Relaxed structures: Cr(110) on Mo2C(101) (ζ-Fe2N structure)

The metal film is strained to fit the substrate, and the learned potential PET-MAD placed it. DFT then relaxed the substrate's upper half and the film's two nearest planes, with the rest of the film rigid.

The strained film alone (56 Cr atoms), relaxed in r2SCAN+rVV10:
56
Lattice="-7.0197 6.0399 0 -7.0197 -6.0399 0 0 0 27.8379" pbc="T T F"
Cr -6.242 -4.173 16.968
Cr -10.253 -2.447 16.968
Cr -7.746 -2.016 16.968
Cr -5.239 -1.584 16.968
Cr -2.732 -1.153 16.968
Cr -11.758 -0.29 16.968
Cr -9.251 0.141 16.968
Cr -6.743 0.573 16.968
Cr -4.236 1.004 16.968
Cr -1.729 1.436 16.968
Cr -10.755 2.299 16.968
Cr -8.248 2.73 16.968
Cr -5.741 3.161 16.968
Cr -7.245 5.319 16.968
Cr -6.744 -5.467 19.052
Cr -8.248 -3.31 19.052
Cr -5.741 -2.878 19.052
Cr -3.234 -2.447 19.052
Cr -9.752 -1.153 19.052
Cr -7.245 -0.721 19.052
Cr -4.738 -0.29 19.052
Cr -2.231 0.142 19.052
Cr -11.256 1.004 19.052
Cr -8.749 1.436 19.052
Cr -6.242 1.867 19.052
Cr -3.735 2.299 19.052
Cr -7.746 4.024 19.052
Cr -5.239 4.456 19.052
Cr -6.242 -4.173 21.138
Cr -10.253 -2.447 21.138
Cr -7.746 -2.016 21.138
Cr -5.239 -1.584 21.138
Cr -2.732 -1.153 21.138
Cr -11.758 -0.29 21.138
Cr -9.251 0.141 21.138
Cr -6.744 0.573 21.138
Cr -4.237 1.004 21.138
Cr -1.73 1.436 21.138
Cr -10.755 2.299 21.138
Cr -8.248 2.73 21.138
Cr -5.741 3.161 21.138
Cr -7.245 5.319 21.138
Cr -6.744 -5.467 23.221
Cr -8.248 -3.31 23.221
Cr -5.741 -2.878 23.221
Cr -3.234 -2.447 23.221
Cr -9.752 -1.153 23.221
Cr -7.245 -0.721 23.221
Cr -4.738 -0.29 23.221
Cr -2.231 0.142 23.221
Cr -11.256 1.004 23.221
Cr -8.749 1.436 23.221
Cr -6.242 1.867 23.221
Cr -3.735 2.299 23.221
Cr -7.746 4.024 23.221
Cr -5.239 4.456 23.221

The substrate's slab alone (24 C and 48 Mo atoms), relaxed in r2SCAN+rVV10:
72
Lattice="-7.0197 6.0399 0 -7.0197 -6.0399 0 0 0 27.8379" pbc="T T F"
C -4.729 -3.767 5.515
Mo -6.095 -2.262 5.5
C -11.745 -0.741 5.513
C -4.725 -0.741 5.513
C -4.729 2.273 5.515
Mo -6.095 3.778 5.5
Mo -6.236 -5.281 5.655
C -8.303 0.702 5.688
C -1.283 0.702 5.688
Mo -6.236 0.759 5.655
Mo -10.371 0.756 6.053
Mo -3.352 0.756 6.053
Mo -10.419 -2.264 6.266
Mo -3.399 -2.264 6.266
Mo -8.244 -3.729 7.119
Mo -8.244 2.311 7.119
Mo -8.212 -0.7 7.238
Mo -1.192 -0.7 7.238
C -6.771 -2.256 7.381
C -6.771 3.784 7.381
Mo -5.309 -3.798 7.677
Mo -12.323 -0.73 7.677
Mo -5.303 -0.73 7.677
Mo -5.309 2.242 7.677
Mo -10.127 -2.227 8.815
Mo -3.107 -2.227 8.815
Mo -10.096 0.716 8.804
Mo -3.076 0.716 8.804
C -8.659 -3.759 9.147
C -12.168 0.739 9.147
C -5.149 0.739 9.147
C -8.659 2.281 9.147
Mo -7.227 -5.304 9.407
Mo -7.194 -2.284 9.443
Mo -7.227 0.736 9.407
Mo -7.194 3.756 9.443
Mo -5.028 -3.743 10.592
Mo -11.995 -0.716 10.616
Mo -4.975 -0.717 10.615
Mo -5.028 2.296 10.593
C -10.593 -2.265 10.935
C -3.573 -2.265 10.936
C -7.062 -0.758 10.874
C -7.062 5.281 10.875
Mo -9.135 -0.743 11.14
Mo -2.115 -0.744 11.139
Mo -9.163 -3.787 11.165
Mo -9.164 2.252 11.163
Mo -6.922 -5.348 12.393
Mo -6.957 -2.245 12.397
Mo -6.923 0.692 12.394
Mo -6.962 3.796 12.403
C -5.507 -3.777 12.637
C -8.996 0.716 12.648
C -1.975 0.715 12.646
C -5.509 2.263 12.637
Mo -11.056 0.74 12.882
Mo -4.035 0.74 12.882
Mo -11.027 -2.331 12.981
Mo -4.008 -2.329 12.984
Mo -8.763 -3.595 13.833
Mo -8.763 2.444 13.835
Mo -8.943 -0.841 14.031
Mo -1.921 -0.841 14.029
Mo -12.946 -0.71 14.382
C -10.924 -0.71 14.417
Mo -5.929 -0.708 14.383
C -3.907 -0.714 14.413
Mo -6.154 -3.771 14.516
Mo -6.155 2.266 14.516
C -7.423 -2.164 14.703
C -7.422 3.877 14.706
